Relaxed structures: In2ZrSe3

Sheets with different numbers of (001) layers were taken from layered In2ZrSe3, stacked as in the bulk. Indices refer to the conventional cell of the ordered crystal (P21/m). Each sheet stands free in vacuum, and its atoms and in-plane lattice relaxed.

In2ZrSe3 (P21/m), relaxed in r2SCAN+rVV10:
{"group": "P2_1/m", "cell": {"a": 8.197, "b": 3.856, "c": 10.38, "beta": 98.13}, "sites": [["In", "2e", 0.0483, 0.75, 0.1754], ["In", "2e", 0.2563, 0.25, 0.5005], ["Se", "2e", 0.1322, 0.75, 0.679], ["Se", "2e", 0.2976, 0.25, 0.9877], ["Se", "2e", 0.4555, 0.75, 0.2966], ["Zr", "2e", 0.4149, 0.75, 0.8371]]}

In2ZrSe3 (P21/m), relaxed in rVV10:
{"group": "P2_1/m", "cell": {"a": 8.099, "b": 3.94, "c": 10.713, "beta": 96.65}, "sites": [["In", "2e", 0.0644, 0.75, 0.1632], ["In", "2e", 0.2538, 0.25, 0.5041], ["Se", "2e", 0.1263, 0.75, 0.6872], ["Se", "2e", 0.2984, 0.25, 0.9874], ["Se", "2e", 0.4476, 0.75, 0.2933], ["Zr", "2e", 0.4118, 0.75, 0.836]]}

A sheet of In2ZrSe3 (P21/m), 1 layer, relaxed in r2SCAN+rVV10:
12
Lattice="7.8665 0 0 0 3.8589 0 0 0 23.5491" pbc="T T F"
In 2.622 0.965 6.724
Se 1.338 2.894 8.488
Se 4.751 0.965 8.68
In 7.529 0.965 10.04
Zr 3.459 2.894 10.05
Se 2.345 0.965 11.623
Se 5.521 2.894 11.926
Zr 4.407 0.965 13.499
In 0.338 2.894 13.509
Se 3.116 2.894 14.869
Se 6.529 0.965 15.061
In 5.244 2.894 16.826

A sheet of In2ZrSe3 (P21/m), 1 layer, relaxed in rVV10:
12
Lattice="7.9975 0 0 0 3.9285 0 0 0 23.5491" pbc="T T F"
In 2.65 0.982 6.619
Se 1.35 2.946 8.431
Se 4.806 0.982 8.635
In 7.607 0.982 10.031
Zr 3.484 2.946 9.998
Se 2.404 0.982 11.62
Se 5.593 2.946 11.929
In 0.391 2.946 13.518
Zr 4.513 0.982 13.551
Se 3.191 2.946 14.914
Se 6.648 0.982 15.118
In 5.348 2.946 16.93

A sheet of In2ZrSe3 (P21/m), 2 layers, relaxed in r2SCAN+rVV10:
24
Lattice="7.9297 0 0 0 3.8604 0 0 0 34.1862" pbc="T T F"
In 2.684 0.965 6.752
Se 1.394 2.895 8.513
Se 4.805 0.965 8.714
In 7.629 0.965 10.053
Zr 3.512 2.895 10.079
Se 2.388 0.965 11.651
Se 5.596 2.895 11.933
Zr 4.455 0.965 13.493
In 0.302 2.895 13.55
Se 3.189 2.895 14.878
Se 6.563 0.965 15.092
In 5.308 2.895 16.941
In 1.416 0.965 17.245
Se 0.161 2.895 19.095
Se 3.535 0.965 19.308
In 6.422 0.965 20.636
Zr 2.269 2.895 20.693
Se 1.128 0.965 22.253
Se 4.336 2.895 22.536
Zr 3.212 0.965 24.108
In 7.024 2.895 24.134
Se 1.918 2.895 25.472
Se 5.33 0.965 25.673
In 4.039 2.895 27.434

A sheet of In2ZrSe3 (P21/m), 2 layers, relaxed in rVV10:
24
Lattice="8.0398 0 0 0 3.9345 0 0 0 34.1862" pbc="T T F"
In 2.671 0.984 6.594
Se 1.366 2.951 8.404
Se 4.822 0.984 8.614
In 7.651 0.984 9.99
Zr 3.499 2.951 9.973
Se 2.414 0.984 11.595
Se 5.622 2.951 11.885
Zr 4.525 0.984 13.497
In 0.33 2.951 13.469
Se 3.224 2.951 14.878
Se 6.654 0.984 15.079
In 5.397 2.951 17.033
In 1.42 0.984 17.154
Se 0.163 2.951 19.107
Se 3.594 0.984 19.308
In 6.487 0.984 20.717
Zr 2.293 2.951 20.689
Se 1.195 0.984 22.301
Se 4.403 2.951 22.592
Zr 3.318 0.984 24.214
In 7.206 2.951 24.197
Se 1.996 2.951 25.572
Se 5.451 0.984 25.783
In 4.147 2.951 27.592
